Relaxed structures: Fm-3m Ir(110) on Ibam V6Si5(011)

6 cells of Ir(110) on 1 of V6Si5(011), with [001] along [100]; the film is strained by +1.6% and −3.0% in the plane and +0.9% along its normal. The learned potential PET-MAD placed the film on the substrate, for up to three pairs of terminations. DFT then relaxed up to 6 Å on each side of the interface, with the rest of the substrate held and the rest of the film rigid, and the same atoms of each slab alone.

The interface (54 Ir, 30 Si and 36 V atoms), relaxed in r2SCAN+rVV10:
120
Lattice="7.4382 0 0 3.7191 8.2558 0 0 0 38.4" pbc="T T F"
V 3.566 0.794 6.695
Si 4.567 4.917 6.708
V 9.467 4.946 7.007
Si 8.955 7.327 7.324
V 6.583 6.259 7.354
Si 7.373 3.808 7.464
Si 1.408 0.143 7.616
Si 4.338 2.637 7.978
V 6.525 1.319 8.294
V 3.678 6.577 8.283
V 1.812 2.417 8.384
V 3.699 0.293 8.864
Si 3.069 4.312 9.099
V 5.562 4.427 9.079
V 8.293 5.576 9.313
Si 5.888 6.734 9.692
Si 7.448 3.147 9.834
Si 9.623 7.73 9.946
V 0.808 0.621 10.299
Si 3.035 1.821 10.642
V 5.559 1.751 10.643
V 3.723 5.969 10.678
V 7.437 7.828 11.245
Si 4.405 3.706 11.287
V 1.888 3.754 11.304
V 6.593 4.945 11.627
Si 8.946 6.021 11.923
Si 7.438 2.435 12.087
Si 5.227 7.104 12.251
V 10.309 8.178 12.577
V 1.882 1.099 12.934
Si 4.385 1.127 12.943
V 3.719 5.304 12.957
Si 3.054 3.047 13.525
V 5.556 3.074 13.533
V 7.438 7.126 13.51
V 8.287 4.251 13.89
Si 5.93 5.326 14.216
Si 7.438 1.739 14.38
Si 9.65 6.41 14.537
V 4.621 7.445 14.849
Si 3.058 0.437 15.219
V 5.542 0.436 15.17
V 3.717 4.623 15.311
V 1.877 2.401 15.799
V 7.434 6.396 15.837
Si 4.372 2.404 15.863
V 6.606 3.545 16.25
Si 7.473 0.891 16.561
Si 8.95 4.66 16.565
Si 5.302 5.702 16.899
V 10.366 6.809 17.009
Si 8.108 8.034 17.332
V 5.643 7.994 17.581
V 3.651 4.062 17.849
V 5.631 1.691 17.943
Si 3.158 1.713 17.984
V 8.239 2.602 18.068
V 7.522 5.842 18.411
Si 7.395 0.217 18.921
Si 5.923 3.89 18.905
Si 9.89 5.937 19.222
V 4.962 6.28 19.353
V 8.714 8.104 19.68
Ir 9.026 3.869 19.926
Ir 4.113 2.313 20.079
Si 1.942 1.331 20.188
Ir 6.898 2.008 20.54
Ir 6.805 7.422 20.811
V 3.703 4.685 20.934
Ir 6.754 4.802 20.871
Ir 10.652 7.397 21.018
Ir 5.033 0.665 22.22
Ir 1.33 0.569 22.333
Ir 8.762 6.024 22.268
Ir 5.048 3.299 22.369
Ir 8.727 3.292 22.384
Ir 5.033 6.095 22.404
Ir 3.167 4.663 23.635
Ir 6.947 7.504 23.628
Ir 6.917 1.905 23.708
Ir 3.181 1.951 23.681
Ir 6.914 4.692 23.68
Ir 10.57 7.463 23.668
Ir 5.045 6.074 25.037
Ir 8.764 6.075 25.019
Ir 1.338 0.551 25.059
Ir 5.043 0.571 25.061
Ir 5.043 3.324 25.057
Ir 8.758 3.322 25.054
Ir 3.184 1.943 26.433
Ir 6.903 1.943 26.433
Ir 3.184 4.695 26.433
Ir 6.903 4.695 26.433
Ir 6.903 7.447 26.433
Ir 10.622 7.447 26.433
Ir 1.324 0.567 27.754
Ir 5.044 0.567 27.754
Ir 5.043 3.319 27.754
Ir 8.763 3.319 27.754
Ir 5.043 6.071 27.754
Ir 8.763 6.071 27.754
Ir 3.185 1.942 29.144
Ir 6.904 1.942 29.144
Ir 3.185 4.694 29.144
Ir 6.904 4.694 29.144
Ir 6.904 7.446 29.144
Ir 10.623 7.446 29.144
Ir 1.328 0.566 30.544
Ir 5.047 0.566 30.544
Ir 5.047 3.318 30.544
Ir 8.766 3.318 30.544
Ir 5.047 6.07 30.544
Ir 8.766 6.07 30.544
Ir 3.188 1.942 31.768
Ir 6.907 1.942 31.768
Ir 3.188 4.694 31.768
Ir 6.907 4.694 31.768
Ir 6.907 7.446 31.768
Ir 10.626 7.446 31.768

The slab of Ibam V6Si5(011) alone (30 Si and 36 V atoms), relaxed in r2SCAN+rVV10:
66
Lattice="7.4382 0 0 3.7191 8.2558 0 0 0 26.88" pbc="T T F"
V 3.566 0.794 6.904
Si 4.567 4.917 6.917
V 9.467 4.946 7.216
Si 8.955 7.327 7.534
V 6.583 6.259 7.564
Si 7.373 3.808 7.673
Si 1.408 0.143 7.825
Si 4.338 2.637 8.187
V 6.525 1.319 8.504
V 3.678 6.577 8.492
V 1.812 2.417 8.593
V 3.699 0.293 9.074
Si 3.069 4.312 9.309
V 5.562 4.427 9.288
V 8.293 5.576 9.522
Si 5.888 6.734 9.901
Si 7.448 3.147 10.043
Si 9.623 7.73 10.155
V 0.808 0.621 10.508
Si 3.035 1.821 10.851
V 5.559 1.751 10.852
V 3.723 5.969 10.887
Si 4.405 3.706 11.496
V 1.888 3.754 11.514
V 7.437 7.828 11.454
V 6.593 4.945 11.836
Si 8.946 6.021 12.132
Si 7.438 2.435 12.296
Si 5.227 7.104 12.46
V 10.309 8.178 12.786
V 1.882 1.099 13.143
Si 4.385 1.127 13.152
V 3.719 5.304 13.166
Si 3.054 3.047 13.734
V 5.556 3.074 13.742
V 7.438 7.126 13.719
V 8.287 4.251 14.099
Si 5.93 5.326 14.425
Si 7.438 1.739 14.589
Si 9.646 6.404 14.764
V 4.587 7.48 15.083
V 5.546 0.416 15.382
Si 3.051 0.453 15.407
V 3.724 4.593 15.45
V 7.43 6.439 16.041
Si 4.391 2.349 16.058
V 1.871 2.392 16.098
V 6.623 3.535 16.426
Si 8.956 4.684 16.749
Si 7.393 0.971 16.868
Si 5.259 5.677 17.037
V 10.28 6.817 17.439
V 5.59 7.983 17.615
Si 8.076 8.109 17.625
V 3.714 3.879 17.803
V 5.617 1.748 18.329
V 8.271 2.818 18.38
V 7.506 5.854 18.466
Si 3.062 1.567 18.669
Si 6.005 4.048 19.033
Si 7.523 0.316 19.275
Si 9.668 5.033 19.447
V 4.589 6.178 19.395
V 9.149 7.406 19.7
V 3.903 3.321 20.049
Si 6.573 7.547 19.995

The strained slab of Fm-3m Ir(110) alone (54 Ir atoms), relaxed in r2SCAN+rVV10:
54
Lattice="7.4382 0 0 3.7191 8.2558 0 0 0 24" pbc="T T F"
Ir 3.208 1.97 6.655
Ir 6.927 1.97 6.655
Ir 3.208 4.722 6.655
Ir 6.927 4.722 6.655
Ir 6.927 7.474 6.655
Ir 10.646 7.474 6.655
Ir 1.348 0.595 7.884
Ir 5.067 0.594 7.884
Ir 5.067 3.347 7.884
Ir 8.786 3.346 7.883
Ir 5.067 6.098 7.884
Ir 8.786 6.099 7.884
Ir 3.207 1.971 9.279
Ir 6.926 1.971 9.279
Ir 3.207 4.723 9.279
Ir 6.926 4.723 9.279
Ir 6.926 7.475 9.279
Ir 10.645 7.475 9.279
Ir 1.347 0.595 10.649
Ir 5.066 0.595 10.649
Ir 5.066 3.347 10.649
Ir 8.785 3.347 10.649
Ir 5.066 6.099 10.649
Ir 8.785 6.099 10.649
Ir 3.206 1.971 12.009
Ir 6.925 1.971 12.009
Ir 3.206 4.723 12.009
Ir 6.925 4.723 12.009
Ir 6.925 7.475 12.009
Ir 10.644 7.475 12.009
Ir 1.347 0.595 13.33
Ir 5.066 0.595 13.33
Ir 5.066 3.347 13.33
Ir 8.785 3.347 13.33
Ir 5.066 6.099 13.33
Ir 8.785 6.099 13.33
Ir 3.208 1.97 14.72
Ir 6.927 1.97 14.72
Ir 3.208 4.722 14.72
Ir 6.927 4.722 14.72
Ir 6.927 7.474 14.72
Ir 10.646 7.474 14.72
Ir 1.35 0.594 16.119
Ir 5.069 0.594 16.119
Ir 5.069 3.346 16.119
Ir 8.788 3.346 16.119
Ir 5.069 6.098 16.119
Ir 8.788 6.098 16.119
Ir 3.21 1.97 17.344
Ir 6.929 1.97 17.344
Ir 3.21 4.722 17.344
Ir 6.929 4.722 17.344
Ir 6.929 7.474 17.344
Ir 10.648 7.474 17.344

The interface (54 Ir, 30 Si and 36 V atoms), relaxed in r2SCAN+rVV10:
120
Lattice="7.4382 0 0 3.7191 8.2558 0 0 0 38.4" pbc="T T F"
Si 7.476 3.824 6.656
Si 1.367 0.25 6.788
Si 4.361 2.482 7.296
V 6.634 1.487 7.381
V 3.658 6.701 7.351
V 1.826 2.433 7.556
V 3.712 0.3 7.804
Si 3.069 4.423 7.833
V 5.559 4.422 8.005
V 8.307 5.545 8.437
Si 5.917 6.739 8.498
Si 7.429 3.204 8.922
Si 9.6 7.782 8.857
V 0.802 0.646 9.361
Si 3.058 1.802 9.633
V 3.729 6.009 9.577
V 5.567 1.771 9.664
V 7.441 7.807 10.133
Si 4.408 3.745 10.202
V 1.908 3.771 10.258
V 6.598 4.96 10.613
Si 8.973 6.042 10.901
Si 7.444 2.445 11.12
Si 5.241 7.096 11.215
V 10.313 8.185 11.563
V 1.882 1.099 11.897
Si 4.385 1.127 11.905
V 3.719 5.304 11.92
Si 3.054 3.047 12.488
V 5.556 3.074 12.496
V 7.438 7.126 12.473
V 8.287 4.251 12.853
Si 5.93 5.326 13.179
Si 7.438 1.739 13.343
Si 9.649 6.408 13.507
V 4.567 7.483 13.833
Si 3.054 0.432 14.199
V 5.556 0.404 14.19
V 3.719 4.608 14.214
Si 4.387 2.346 14.744
V 1.877 2.388 14.8
V 7.417 6.405 14.804
V 6.599 3.526 15.098
Si 8.888 4.643 15.519
Si 7.461 1.019 15.71
Si 5.238 5.736 15.79
V 10.339 6.826 16.124
Si 8.125 8.061 16.263
V 3.697 3.914 16.433
V 5.635 7.972 16.59
Si 3.028 1.73 17.083
V 5.58 1.623 17.167
V 7.36 5.951 17.354
Si 5.967 3.976 17.455
V 8.267 2.79 17.61
Si 9.584 5.05 17.852
Si 7.473 0.176 18.19
V 4.5 5.926 18.221
Si 7.741 8.236 18.551
V 3.887 3.301 18.738
V 2.099 1.35 19.526
V 9.524 6.728 19.566
V 5.871 1.445 19.675
V 6.08 4.196 19.814
Si 6.042 6.753 19.931
Si 1.947 4.019 20.023
Ir 4.053 8.038 20.617
Ir 3.986 5.305 20.798
Ir 7.711 2.556 20.913
Ir 7.756 8.147 20.91
Ir 4.031 2.544 21.019
Ir 7.771 5.406 21.073
Ir 2.147 1.231 22.342
Ir 9.663 6.775 22.327
Ir 5.912 1.214 22.357
Ir 5.858 3.983 22.384
Ir 5.825 6.75 22.41
Ir 2.198 4.019 22.453
Ir 7.742 2.601 23.716
Ir 7.744 8.112 23.724
Ir 4.033 2.592 23.755
Ir 4.027 5.384 23.759
Ir 7.747 5.38 23.755
Ir 4.021 8.124 23.77
Ir 2.169 1.237 25.123
Ir 5.881 1.232 25.132
Ir 2.164 3.982 25.138
Ir 5.89 3.987 25.135
Ir 5.895 6.737 25.136
Ir 9.596 6.74 25.137
Ir 4.025 2.614 26.503
Ir 7.744 2.614 26.503
Ir 4.025 5.365 26.503
Ir 7.744 5.365 26.503
Ir 4.025 8.117 26.503
Ir 7.744 8.117 26.503
Ir 2.166 1.238 27.825
Ir 5.885 1.238 27.825
Ir 2.166 3.99 27.825
Ir 5.885 3.99 27.825
Ir 5.885 6.741 27.825
Ir 9.604 6.741 27.825
Ir 4.027 2.612 29.215
Ir 7.746 2.612 29.215
Ir 4.027 5.364 29.215
Ir 7.746 5.364 29.215
Ir 4.027 8.116 29.215
Ir 7.746 8.116 29.215
Ir 2.169 1.236 30.614
Ir 5.888 1.236 30.614
Ir 2.169 3.988 30.614
Ir 5.888 3.988 30.614
Ir 5.888 6.74 30.614
Ir 9.607 6.74 30.614
Ir 4.029 2.612 31.838
Ir 7.748 2.612 31.838
Ir 4.029 5.364 31.838
Ir 7.748 5.364 31.838
Ir 4.029 8.116 31.838
Ir 7.748 8.116 31.838

The slab of Ibam V6Si5(011) alone (30 Si and 36 V atoms), relaxed in r2SCAN+rVV10:
66
Lattice="7.4382 0 0 3.7191 8.2558 0 0 0 26.88" pbc="T T F"
Si 7.476 3.824 6.779
Si 1.367 0.25 6.911
Si 4.361 2.482 7.419
V 6.634 1.487 7.504
V 3.658 6.701 7.474
V 1.826 2.433 7.679
V 3.712 0.3 7.927
Si 3.069 4.423 7.956
V 5.559 4.422 8.128
V 8.307 5.545 8.56
Si 5.917 6.739 8.621
Si 7.429 3.204 9.045
Si 9.6 7.782 8.98
V 0.802 0.646 9.484
V 3.729 6.009 9.7
Si 3.058 1.802 9.755
V 5.567 1.771 9.787
Si 4.408 3.745 10.325
V 7.441 7.807 10.256
V 1.908 3.771 10.381
V 6.598 4.96 10.735
Si 8.973 6.042 11.024
Si 7.444 2.445 11.242
Si 5.241 7.096 11.338
V 10.313 8.185 11.686
V 1.882 1.099 12.02
Si 4.385 1.127 12.028
V 3.719 5.304 12.043
Si 3.054 3.047 12.61
V 5.556 3.074 12.619
V 7.438 7.126 12.596
V 8.287 4.251 12.976
Si 5.93 5.326 13.302
Si 7.438 1.739 13.466
Si 9.649 6.408 13.63
V 4.567 7.483 13.956
Si 3.054 0.432 14.322
V 5.556 0.404 14.313
V 3.719 4.608 14.336
V 1.887 2.389 14.893
Si 4.388 2.364 14.921
V 7.448 6.423 14.885
V 6.589 3.558 15.255
Si 8.94 4.629 15.629
Si 7.451 1.018 15.765
Si 5.254 5.701 15.886
V 10.299 6.802 16.291
V 5.613 7.954 16.632
Si 8.081 8.01 16.583
V 3.709 3.956 16.678
Si 3.08 1.698 17.134
V 5.59 1.675 17.205
V 7.468 5.758 17.287
V 8.236 2.803 17.556
Si 5.86 3.959 17.88
Si 7.473 0.237 18.124
V 4.593 6.124 18.306
Si 9.64 4.963 18.468
V 9.239 7.279 18.673
V 3.683 3.102 19.034
Si 6.748 7.289 19.132
V 1.936 1.158 19.241
V 6.687 2.148 19.392
V 7.263 4.955 19.491
Si 4.476 0.954 19.618
Si 8.827 3.275 20.142

The interface (54 Ir, 30 Si and 36 V atoms), relaxed in r2SCAN+rVV10:
120
Lattice="7.4382 0 0 3.7191 8.2558 0 0 0 38.4" pbc="T T F"
Si 6.056 0.911 6.561
Si 2.993 3.179 7.076
V 3.813 7.407 7.217
V 8.196 2.048 7.301
V 5.567 3.019 7.501
Si 4.433 5.114 7.597
V 3.723 1.025 7.681
V 9.369 5.111 7.982
Si 8.939 7.427 8.272
V 6.56 6.31 8.399
Si 7.435 3.929 8.645
Si 1.547 0.204 8.79
V 6.626 1.348 9.14
V 3.687 6.66 9.408
V 1.865 2.472 9.503
Si 4.366 2.471 9.559
V 3.716 0.208 9.995
Si 3.039 4.418 10.106
V 5.534 4.467 10.075
V 8.262 5.638 10.447
Si 5.879 6.731 10.795
Si 7.421 3.143 10.931
Si 9.642 7.789 11.068
V 0.842 0.637 11.427
Si 3.048 1.81 11.769
V 5.545 1.779 11.787
V 3.703 5.989 11.793
Si 4.385 3.742 12.338
V 1.882 3.77 12.347
V 7.438 7.821 12.324
V 6.59 4.947 12.704
Si 8.946 6.021 13.03
Si 7.438 2.435 13.194
Si 5.227 7.104 13.358
V 10.309 8.178 13.684
V 1.882 1.099 14.041
Si 4.385 1.127 14.05
V 3.719 5.304 14.064
Si 3.046 3.055 14.617
V 5.553 3.086 14.631
V 7.439 7.107 14.64
V 8.292 4.276 15.004
Si 5.912 5.339 15.344
Si 7.439 1.713 15.446
Si 9.622 6.421 15.675
V 4.553 7.488 15.934
Si 3.068 0.445 16.306
V 5.552 0.429 16.365
V 3.636 4.61 16.379
V 1.869 2.408 16.916
Si 4.344 2.411 16.923
V 7.392 6.449 17.041
V 6.635 3.494 17.074
Si 7.507 0.964 17.708
Si 8.944 4.689 17.681
Si 5.175 5.672 17.864
V 10.36 6.812 18.261
V 5.627 7.881 18.484
Si 8.099 7.977 18.704
V 5.625 1.641 18.949
V 3.66 3.962 18.938
Si 3.088 1.641 19.081
V 8.231 2.879 19.273
Si 6.058 3.94 19.358
V 7.69 5.803 19.7
Si 0.18 0.316 20.121
Ir 2.351 5.093 20.636
Ir 9.31 7.759 20.774
Ir 5.992 7.851 20.939
Ir 2.22 2.374 21.115
Ir 5.867 2.363 21.155
Ir 5.76 5.171 21.195
Ir 7.718 0.997 22.444
Ir 7.732 3.763 22.449
Ir 3.932 6.482 22.422
Ir 7.707 6.454 22.426
Ir 4.01 0.965 22.486
Ir 3.972 3.699 22.493
Ir 5.878 2.334 23.829
Ir 2.109 2.35 23.804
Ir 5.83 5.121 23.828
Ir 9.57 5.135 23.8
Ir 5.844 7.842 23.794
Ir 9.562 7.831 23.8
Ir 3.985 0.983 25.175
Ir 7.716 0.964 25.188
Ir 3.985 3.72 25.174
Ir 7.707 3.741 25.176
Ir 3.987 6.486 25.177
Ir 7.703 6.482 25.194
Ir 2.126 2.353 26.561
Ir 5.845 2.353 26.561
Ir 5.845 5.105 26.561
Ir 9.564 5.105 26.561
Ir 5.845 7.857 26.561
Ir 9.564 7.857 26.561
Ir 3.986 0.977 27.883
Ir 7.705 0.977 27.883
Ir 3.986 3.729 27.883
Ir 7.705 3.729 27.883
Ir 3.986 6.481 27.883
Ir 7.705 6.481 27.883
Ir 2.127 2.352 29.272
Ir 5.846 2.352 29.272
Ir 5.846 5.104 29.272
Ir 9.566 5.104 29.272
Ir 5.846 7.856 29.272
Ir 9.566 7.856 29.272
Ir 3.989 0.976 30.672
Ir 7.708 0.976 30.672
Ir 3.989 3.728 30.672
Ir 7.708 3.728 30.672
Ir 3.989 6.48 30.672
Ir 7.708 6.48 30.672
Ir 2.13 2.352 31.896
Ir 5.849 2.352 31.896
Ir 5.849 5.104 31.896
Ir 9.568 5.104 31.896
Ir 5.849 7.856 31.896
Ir 9.568 7.856 31.896

The slab of Ibam V6Si5(011) alone (30 Si and 36 V atoms), relaxed in r2SCAN+rVV10:
66
Lattice="7.4382 0 0 3.7191 8.2558 0 0 0 26.88" pbc="T T F"
Si 6.056 0.911 6.78
Si 2.993 3.179 7.295
V 3.813 7.407 7.436
V 8.196 2.048 7.521
V 5.567 3.019 7.72
Si 4.433 5.114 7.816
V 3.723 1.025 7.901
V 9.369 5.111 8.201
Si 8.939 7.427 8.491
V 6.56 6.31 8.618
Si 7.435 3.929 8.864
Si 1.547 0.204 9.009
V 6.626 1.348 9.359
V 3.687 6.66 9.627
V 1.865 2.472 9.722
Si 4.366 2.471 9.778
V 3.716 0.208 10.214
Si 3.039 4.418 10.325
V 5.534 4.467 10.295
V 8.262 5.638 10.667
Si 5.879 6.731 11.014
Si 7.421 3.143 11.15
Si 9.642 7.789 11.287
V 0.842 0.637 11.647
Si 3.048 1.81 11.988
V 5.545 1.779 12.006
V 3.703 5.989 12.012
V 7.438 7.821 12.543
Si 4.385 3.742 12.558
V 1.882 3.77 12.566
V 6.59 4.947 12.923
Si 8.946 6.021 13.249
Si 7.438 2.435 13.413
Si 5.227 7.104 13.578
V 10.309 8.178 13.903
V 1.882 1.099 14.26
Si 4.385 1.127 14.269
V 3.719 5.304 14.284
V 7.426 7.121 14.842
Si 3.05 3.058 14.859
V 5.548 3.083 14.851
V 8.283 4.258 15.222
Si 5.93 5.317 15.568
Si 7.429 1.727 15.663
Si 9.641 6.394 15.865
V 4.589 7.462 16.194
V 5.533 0.401 16.545
Si 3.061 0.414 16.6
V 3.719 4.614 16.629
V 1.859 2.384 17.132
Si 4.357 2.376 17.125
V 7.441 6.408 17.192
V 6.648 3.482 17.488
Si 7.442 0.952 17.885
Si 9.011 4.65 17.918
Si 5.241 5.668 18.288
V 10.275 6.884 18.351
V 5.586 7.974 18.787
V 3.738 3.846 18.986
Si 8.081 7.98 19.009
V 5.594 1.762 19.23
V 8.217 2.717 19.4
V 7.512 5.697 19.433
Si 3.06 1.667 19.489
Si 6.039 3.954 20.027
Si 7.392 0.349 20.16
